Relaxed structures: Pm-3m AuZn(110) on Im-3 CoSb3(110)

4 cells of AuZn(110) on 1 of CoSb3(110), with [1-1-2] along [1-1-1]; the film is strained by +1.6% and +1.6% in the plane and −1.4% along its normal. The learned potential PET-MAD placed the film on the substrate, for up to three pairs of terminations. DFT then relaxed up to 6 Å on each side of the interface, with the rest of the substrate held and the rest of the film rigid, and the same atoms of each slab alone.

The interface (24 Au, 16 Co, 48 Sb and 24 Zn atoms), relaxed in r2SCAN+rVV10:
112
Lattice="7.811 0 0 -2.6037 7.3643 0 0 0 51.2" pbc="T T F"
Co 3.855 0.066 6.881
Sb 2.55 1.949 7.603
Sb 4.385 4.216 7.659
Sb 0.074 5.483 7.664
Sb 5.278 0.052 8.785
Sb 6.793 2.501 8.777
Sb -1.632 6.685 9.68
Co 1.281 1.845 9.77
Sb 1.728 4.322 9.824
Co 3.938 5.501 9.787
Sb 3.483 1.268 10.843
Sb 5.135 3.628 10.9
Sb 0.049 5.488 11.863
Sb 0.03 1.807 11.952
Sb 3.524 6.73 11.972
Co 3.905 0 12.986
Co -1.302 3.682 12.986
Sb 1.694 0.64 14
Sb 5.169 5.554 14
Sb 5.169 1.868 14.1
Sb 0.039 3.74 15.114
Sb 1.694 6.081 15.114
Sb 3.513 3.039 16.128
Sb 6.902 0.643 16.222
Co 1.302 1.841 16.175
Co 3.905 5.523 16.175
Sb -1.694 4.965 17.236
Sb -0.039 7.306 17.236
Sb 5.246 1.814 18.25
Sb 0.91 3.042 18.35
Sb 2.642 5.493 18.35
Co 3.905 0 19.364
Co -1.302 3.682 19.364
Sb 2.565 1.872 20.378
Sb 4.298 4.322 20.378
Sb -0.039 5.551 20.478
Sb 5.246 0.058 21.492
Sb 6.902 2.399 21.492
Sb -1.694 6.721 22.505
Co 1.302 1.841 22.553
Sb 1.694 4.325 22.6
Co 3.905 5.523 22.553
Sb 3.513 1.283 23.614
Sb 5.169 3.624 23.614
Sb 0.039 5.496 24.628
Sb 0.039 1.811 24.728
Sb 3.513 6.724 24.728
Co 3.905 0 25.741
Co -1.302 3.682 25.741
Sb 5.163 5.558 26.749
Sb 1.681 0.633 26.763
Sb 5.184 1.859 26.846
Sb 0.017 3.765 27.889
Sb 1.683 6.085 27.859
Sb 3.448 3.083 28.761
Co 1.298 1.845 28.918
Co 3.892 5.519 28.915
Sb 6.913 0.625 28.974
Sb -1.731 4.966 30.058
Sb -0.071 7.353 30.132
Sb 5.142 1.875 30.838
Sb 2.55 5.463 31.043
Sb 0.942 3.056 31.087
Co 6.504 3.531 31.99
Zn 2.548 0.556 32.867
Zn 4.779 4.764 32.971
Au 2.687 3.172 33.335
Zn 2.675 6.358 33.491
Au 5.26 1.744 33.557
Zn 0.087 2.501 33.629
Au -0.252 5.322 33.565
Au -2.516 7.225 33.682
Au 1.084 7.267 35.278
Zn 1.346 4.413 35.475
Au 6.405 3.492 35.608
Au 3.9 5.226 35.582
Zn 6.359 0.652 35.7
Zn 3.818 2.555 35.651
Au 1.232 1.646 35.789
Zn -1.338 6.23 35.813
Zn 2.41 6.123 37.674
Zn 2.485 0.478 37.798
Au 4.986 1.469 37.832
Zn -0.217 2.397 37.837
Zn 5.063 4.258 37.823
Au -0.072 5.069 37.812
Au 2.455 3.363 37.863
Au 5.003 7.032 37.898
Zn 6.375 0.601 40.036
Au 1.167 1.521 40.036
Zn 3.771 2.442 40.036
Au 6.375 3.362 40.036
Zn 1.167 4.283 40.036
Au 3.771 5.204 40.036
Zn -1.436 6.124 40.036
Au 1.167 7.045 40.036
Zn 2.467 0.602 42.216
Au 5.073 1.521 42.185
Zn -0.136 2.443 42.216
Au 2.469 3.362 42.185
Zn 5.071 4.284 42.216
Au -0.135 5.203 42.185
Zn 2.467 6.125 42.216
Au 5.073 7.044 42.185
Zn 6.374 0.6 44.435
Au 1.165 1.522 44.358
Zn 3.77 2.441 44.435
Au 6.372 3.363 44.358
Zn 1.166 4.282 44.435
Au 3.769 5.204 44.358
Zn -1.437 6.123 44.435
Au 1.165 7.045 44.358

The strained slab of Pm-3m AuZn(110) alone (24 Au and 24 Zn atoms), relaxed in r2SCAN+rVV10:
48
Lattice="7.811 0 0 -2.6037 7.3643 0 0 0 24" pbc="T T F"
Zn 2.432 0.579 6.425
Zn -0.165 2.433 6.423
Zn 5.049 4.28 6.425
Zn 2.436 6.11 6.423
Au 5.029 1.519 6.55
Au 2.458 3.335 6.547
Au -0.15 5.181 6.536
Au 5.017 7.049 6.539
Zn -1.474 6.108 8.631
Zn 6.329 0.592 8.662
Au 1.129 1.499 8.71
Zn 3.739 2.423 8.676
Au 6.345 3.352 8.712
Zn 1.143 4.257 8.652
Au 3.737 5.19 8.711
Au 1.128 7.021 8.711
Zn 2.43 0.577 10.893
Au 5.035 1.492 10.886
Zn -0.178 2.411 10.895
Au 2.419 3.34 10.881
Zn 5.026 4.249 10.894
Au -0.182 5.18 10.863
Zn 2.427 6.097 10.895
Au 5.04 7.011 10.867
Zn 6.356 0.605 13.081
Au 1.148 1.525 13.081
Zn 3.752 2.446 13.081
Au 6.356 3.366 13.081
Zn 1.148 4.287 13.081
Au 3.752 5.207 13.081
Zn -1.455 6.128 13.081
Au 1.148 7.049 13.081
Au 5.054 1.525 15.229
Au 2.45 3.366 15.229
Au -0.153 5.207 15.229
Au 5.054 7.048 15.229
Zn 2.449 0.606 15.261
Zn -0.155 2.447 15.261
Zn 5.052 4.288 15.261
Zn 2.449 6.129 15.261
Au 1.146 1.526 17.403
Au 6.353 3.367 17.403
Au 3.75 5.208 17.403
Au 1.146 7.049 17.403
Zn 6.355 0.604 17.48
Zn 3.751 2.445 17.48
Zn 1.147 4.286 17.48
Zn -1.456 6.127 17.48

The interface (24 Au, 16 Co, 48 Sb and 24 Zn atoms), relaxed in r2SCAN+rVV10:
112
Lattice="7.811 0 0 -2.6037 7.3643 0 0 0 51.2" pbc="T T F"
Co 3.841 5.29 6.864
Sb 1.929 3.842 7.004
Sb 3.52 1.29 7.702
Sb 5.198 3.575 7.796
Sb 0 1.815 8.734
Sb 3.469 6.766 8.734
Sb 0.364 5.242 8.924
Co 1.286 7.354 9.844
Co -1.289 3.678 9.891
Sb 1.655 0.65 10.8
Sb 5.154 5.577 10.819
Sb 5.184 1.85 10.937
Sb 0.037 3.739 11.999
Sb 1.691 6.09 11.989
Co 1.302 1.841 13.021
Sb 3.513 3.039 12.974
Co 3.905 5.523 13.021
Sb 6.902 0.643 13.068
Sb -1.694 4.965 14.082
Sb -0.039 7.306 14.082
Sb 5.246 1.814 15.096
Sb 0.91 3.042 15.196
Sb 2.642 5.493 15.196
Co 3.905 0 16.21
Co -1.302 3.682 16.21
Sb 2.565 1.872 17.224
Sb 4.298 4.322 17.224
Sb -0.039 5.551 17.324
Sb 5.246 0.058 18.338
Sb 6.902 2.399 18.338
Co 1.302 1.841 19.399
Sb 1.694 4.325 19.446
Co 3.905 5.523 19.399
Sb -1.694 6.721 19.352
Sb 3.513 1.283 20.46
Sb 5.169 3.624 20.46
Sb 0.039 5.496 21.474
Sb 0.039 1.811 21.574
Sb 3.513 6.724 21.574
Co 3.905 0 22.588
Co -1.302 3.682 22.588
Sb 1.694 0.64 23.602
Sb 5.169 5.554 23.602
Sb 5.169 1.868 23.701
Sb 0.039 3.74 24.715
Sb 1.694 6.081 24.715
Sb 3.513 3.039 25.729
Sb 6.902 0.643 25.824
Co 1.302 1.841 25.776
Co 3.905 5.523 25.776
Sb -1.691 4.967 26.812
Sb -0.035 7.305 26.822
Sb 5.224 1.821 27.832
Sb 0.939 3.035 27.962
Sb 2.676 5.481 28.006
Co 6.505 3.679 28.912
Co 3.887 0.016 28.956
Sb -0.17 5.643 29.967
Sb 2.561 1.887 30.064
Sb 4.319 4.225 30.073
Sb -0.875 2.524 31.019
Sb 5.077 0.123 31.131
Sb -2.425 6.962 31.092
Co 1.168 1.693 32.042
Zn -0.149 5.675 32.728
Zn 2.551 3.448 33.003
Au 4.999 4.746 33.246
Zn 5.224 2.128 33.317
Au 2.454 6.029 33.443
Au 3.056 0.757 33.459
Au -0.201 3.274 33.603
Zn 0.19 0.052 33.689
Zn 1.38 1.922 35.282
Au 6.556 1.207 35.528
Au 3.897 2.874 35.573
Au 1.381 4.632 35.634
Zn 4.059 5.792 35.572
Zn 4.194 0.034 35.68
Zn 6.402 3.973 35.718
Au -0.968 6.618 35.69
Au 0.217 2.967 37.744
Zn 0.219 0.313 37.751
Au 2.793 1.197 37.805
Zn 5.389 2.19 37.804
Zn 2.802 3.98 37.798
Au 5.348 4.965 37.859
Zn 0.248 5.763 37.865
Au 2.87 6.787 37.875
Zn 4.07 0.251 40.034
Au 6.674 1.172 40.034
Zn 1.466 2.092 40.034
Au 4.07 3.013 40.034
Zn -1.137 3.934 40.034
Au 1.466 4.854 40.034
Zn 4.07 5.775 40.034
Au -1.137 6.695 40.034
Zn 0.163 0.253 42.214
Au 2.768 1.171 42.182
Zn 5.37 2.094 42.214
Au 0.165 3.012 42.182
Zn 2.767 3.935 42.214
Au 5.372 4.853 42.182
Zn 0.163 5.776 42.214
Au 2.768 6.694 42.182
Zn 4.069 0.25 44.433
Au 6.671 1.172 44.356
Zn 1.465 2.091 44.433
Au 4.068 3.013 44.356
Zn -1.138 3.932 44.433
Au 1.464 4.854 44.356
Zn 4.069 5.773 44.433
Au -1.14 6.695 44.356
